Relaxed surfaces of ScZr4N (C2/c)

Miller indices refer to the conventional cell with roughly a = 14.4 Å, b = 5.6 Å, c = 6.2 Å, beta = 104.2°. A slab's termination, or an adsorbate's site, needn't be the most stable one. Unless it was free, the lattice is the bulk crystal's, which may come from another functional.

A (100) slab (8 N, 8 Sc and 32 Zr atoms), relaxed in RPBE:
48
Lattice="6.2311 0 0 0 11.3281 0 0 0 29.0917" pbc="T T F"
Sc 4.669 0.406 7.654
Sc 1.553 10.923 7.654
Zr 2.468 2.345 9.035
Zr 5.583 8.983 9.035
Zr 5.531 3.229 9.073
Zr 2.416 8.099 9.073
Zr 0.289 0.432 10.386
Zr 3.394 5.24 10.406
Zr 0.279 6.088 10.406
Zr 3.405 10.896 10.386
N 5.335 4.263 10.999
N 2.219 7.065 10.999
N 2.236 1.418 11.055
N 5.351 9.91 11.055
Zr 4.158 2.426 11.682
Zr 1.04 3.242 11.661
Zr 4.156 8.086 11.661
Zr 1.043 8.902 11.682
Zr 2.029 0.445 13.091
Zr 5.148 5.238 13.064
Zr 2.032 6.09 13.064
Zr 5.145 10.883 13.091
Sc 6.02 2.374 14.546
Sc 2.905 3.323 14.546
Sc 6.02 8.005 14.546
Sc 2.905 8.954 14.546
Zr 3.78 0.445 16.001
Zr 0.661 5.238 16.028
Zr 3.777 6.09 16.028
Zr 0.664 10.883 16.001
Zr 1.651 2.426 17.41
Zr 4.769 3.242 17.43
Zr 1.654 8.086 17.43
Zr 4.766 8.902 17.41
N 3.574 1.418 18.037
N 0.458 9.91 18.037
N 0.474 4.263 18.093
N 3.59 7.065 18.093
Zr 5.52 0.432 18.706
Zr 2.415 5.24 18.686
Zr 5.53 6.088 18.686
Zr 2.404 10.896 18.706
Zr 0.278 3.229 20.019
Zr 3.394 8.099 20.019
Zr 3.342 2.345 20.057
Zr 0.226 8.983 20.057
Sc 1.14 0.406 21.438
Sc 4.256 10.923 21.438

A (100) slab with O added as an adsorbate (8 N, 1 O, 8 Sc and 32 Zr atoms), relaxed in RPBE with the first 26 atoms held:
49
Lattice="6.2311 0 0 0 11.3281 0 0 0 29.0917" pbc="T T F"
Sc 4.669 0.406 6.404
Sc 1.553 10.923 6.404
Zr 2.468 2.345 7.785
Zr 5.531 3.229 7.823
Zr 2.416 8.099 7.823
Zr 5.583 8.983 7.785
Zr 0.289 0.432 9.136
Zr 3.405 10.896 9.136
Zr 3.394 5.24 9.156
Zr 0.279 6.088 9.156
N 5.335 4.263 9.749
N 2.219 7.065 9.749
N 2.236 1.418 9.805
N 5.351 9.91 9.805
Zr 4.158 2.426 10.432
Zr 1.04 3.242 10.411
Zr 4.156 8.086 10.411
Zr 1.043 8.902 10.432
Zr 2.029 0.445 11.841
Zr 5.148 5.238 11.814
Zr 2.032 6.09 11.814
Zr 5.145 10.883 11.841
Sc 6.02 2.374 13.296
Sc 2.905 3.323 13.296
Sc 6.02 8.005 13.296
Sc 2.905 8.954 13.296
Zr 0.66 5.228 14.744
Zr 3.782 6.104 14.742
Zr 3.788 0.441 14.77
Zr 0.665 10.88 14.777
Zr 1.645 2.407 16.17
Zr 4.757 3.238 16.154
Zr 1.652 8.081 16.175
Zr 4.762 8.913 16.186
N 3.581 1.407 16.811
N 0.465 4.258 16.791
N 3.574 7.066 16.823
N 0.481 9.903 16.831
Zr 2.415 5.22 17.381
Zr 5.527 6.096 17.364
Zr 5.547 0.446 17.49
Zr 2.42 10.897 17.496
Zr 3.345 2.417 18.791
Zr 0.263 3.336 18.76
Zr 3.433 8.009 18.829
Zr 0.17 9.016 18.845
Sc 1.105 0.615 20.165
O 4.708 8.931 20.208
Sc 4.201 10.847 20.214

A (100) slab with O added as an adsorbate (8 N, 1 O, 8 Sc and 32 Zr atoms), relaxed in RPBE with the first 26 atoms held:
49
Lattice="6.2311 0 0 0 11.3281 0 0 0 29.0917" pbc="T T F"
Sc 4.669 0.406 6.404
Sc 1.553 10.923 6.404
Zr 2.468 2.345 7.785
Zr 5.531 3.229 7.823
Zr 2.416 8.099 7.823
Zr 5.583 8.983 7.785
Zr 0.289 0.432 9.136
Zr 3.405 10.896 9.136
Zr 3.394 5.24 9.156
Zr 0.279 6.088 9.156
N 5.335 4.263 9.749
N 2.219 7.065 9.749
N 2.236 1.418 9.805
N 5.351 9.91 9.805
Zr 4.158 2.426 10.432
Zr 1.04 3.242 10.411
Zr 4.156 8.086 10.411
Zr 1.043 8.902 10.432
Zr 2.029 0.445 11.841
Zr 5.148 5.238 11.814
Zr 2.032 6.09 11.814
Zr 5.145 10.883 11.841
Sc 6.02 2.374 13.296
Sc 2.905 3.323 13.296
Sc 6.02 8.005 13.296
Sc 2.905 8.954 13.296
Zr 3.778 0.439 14.751
Zr 0.653 5.245 14.783
Zr 3.778 6.092 14.779
Zr 0.665 10.877 14.759
Zr 1.666 2.428 16.151
Zr 4.775 3.247 16.174
Zr 1.646 8.095 16.175
Zr 4.762 8.9 16.167
N 3.568 1.41 16.782
N 0.474 4.254 16.842
N 3.591 7.055 16.835
N 0.455 9.894 16.81
Zr 5.513 0.44 17.41
Zr 2.398 5.238 17.435
Zr 5.517 6.067 17.461
Zr 2.393 10.899 17.516
Zr 3.355 8.06 18.74
Zr 3.365 2.393 18.787
Zr 0.301 3.172 18.755
Zr 0.225 9.047 18.895
Sc 4.345 10.928 20.223
Sc 1.184 0.318 20.344
O 6.139 10.168 20.743

A (100) slab (4 N, 4 Sc and 16 Zr atoms), relaxed in RPBE with the first 10 atoms held:
24
Lattice="5.6641 0 0 0 6.2311 0 0 0 27.6223" pbc="T T F"
N 4.248 2.231 11.023
N 1.416 5.347 11.023
Zr 2.435 1.036 11.666
Zr 3.229 4.151 11.666
Zr 5.234 2.03 13.076
Zr 0.43 5.146 13.076
Sc 2.362 2.905 14.546
Sc 3.302 6.02 14.546
Zr 0.43 0.663 16.015
Zr 5.234 3.779 16.015
Sc 0.449 1.605 7.624
Sc 5.215 4.721 7.624
Zr 3.311 2.46 9.006
Zr 2.353 5.576 9.006
Zr 5.247 0.277 10.359
Zr 0.418 3.392 10.359
Zr 3.251 1.682 17.394
Zr 2.413 4.797 17.394
N 1.405 0.48 18.071
N 4.259 3.596 18.071
Zr 0.438 2.396 18.699
Zr 5.226 5.511 18.699
Zr 2.466 0.31 19.957
Zr 3.198 3.425 19.957

A (100) slab with CO added as an adsorbate (1 C, 4 N, 1 O, 4 Sc and 16 Zr atoms), relaxed in RPBE with the first 18 atoms held:
26
Lattice="5.6641 0 0 0 6.2311 0 0 0 27.6223" pbc="T T F"
Zr 2.466 0.31 6.415
Zr 3.198 3.425 6.415
Zr 0.438 2.396 7.674
Zr 5.226 5.511 7.674
N 1.405 0.48 8.301
N 4.259 3.596 8.301
Zr 3.251 1.682 8.978
Zr 2.413 4.797 8.978
Zr 0.43 0.663 10.357
Zr 5.234 3.779 10.357
Sc 2.362 2.905 11.826
Sc 3.302 6.02 11.826
Zr 5.234 2.03 13.296
Zr 0.43 5.146 13.296
Zr 2.435 1.036 14.706
Zr 3.229 4.151 14.706
N 4.248 2.231 15.349
N 1.416 5.347 15.349
Zr 0.396 3.432 15.997
Zr 5.259 0.306 16.105
Zr 3.294 2.415 17.346
Zr 2.388 5.571 17.361
C 4.089 0.511 18.355
Sc 0.368 1.639 18.805
Sc 5.149 4.785 18.83
O 4.782 0.342 19.691

A (100) slab with CO added as an adsorbate (1 C, 4 N, 1 O, 4 Sc and 16 Zr atoms), relaxed in RPBE with the first 18 atoms held:
26
Lattice="5.6641 0 0 0 6.2311 0 0 0 27.6223" pbc="T T F"
Zr 2.466 0.31 6.415
Zr 3.198 3.425 6.415
Zr 0.438 2.396 7.674
Zr 5.226 5.511 7.674
N 1.405 0.48 8.301
N 4.259 3.596 8.301
Zr 3.251 1.682 8.978
Zr 2.413 4.797 8.978
Zr 0.43 0.663 10.357
Zr 5.234 3.779 10.357
Sc 2.362 2.905 11.826
Sc 3.302 6.02 11.826
Zr 5.234 2.03 13.296
Zr 0.43 5.146 13.296
Zr 2.435 1.036 14.706
Zr 3.229 4.151 14.706
N 4.248 2.231 15.349
N 1.416 5.347 15.349
Zr 5.24 0.29 15.987
Zr 0.441 3.398 16.07
Zr 3.286 2.468 17.357
Zr 2.272 5.589 17.398
C 1.512 3.624 18.456
Sc 5.094 4.676 18.72
Sc 0.495 1.653 18.789
O 2.971 4.094 18.819
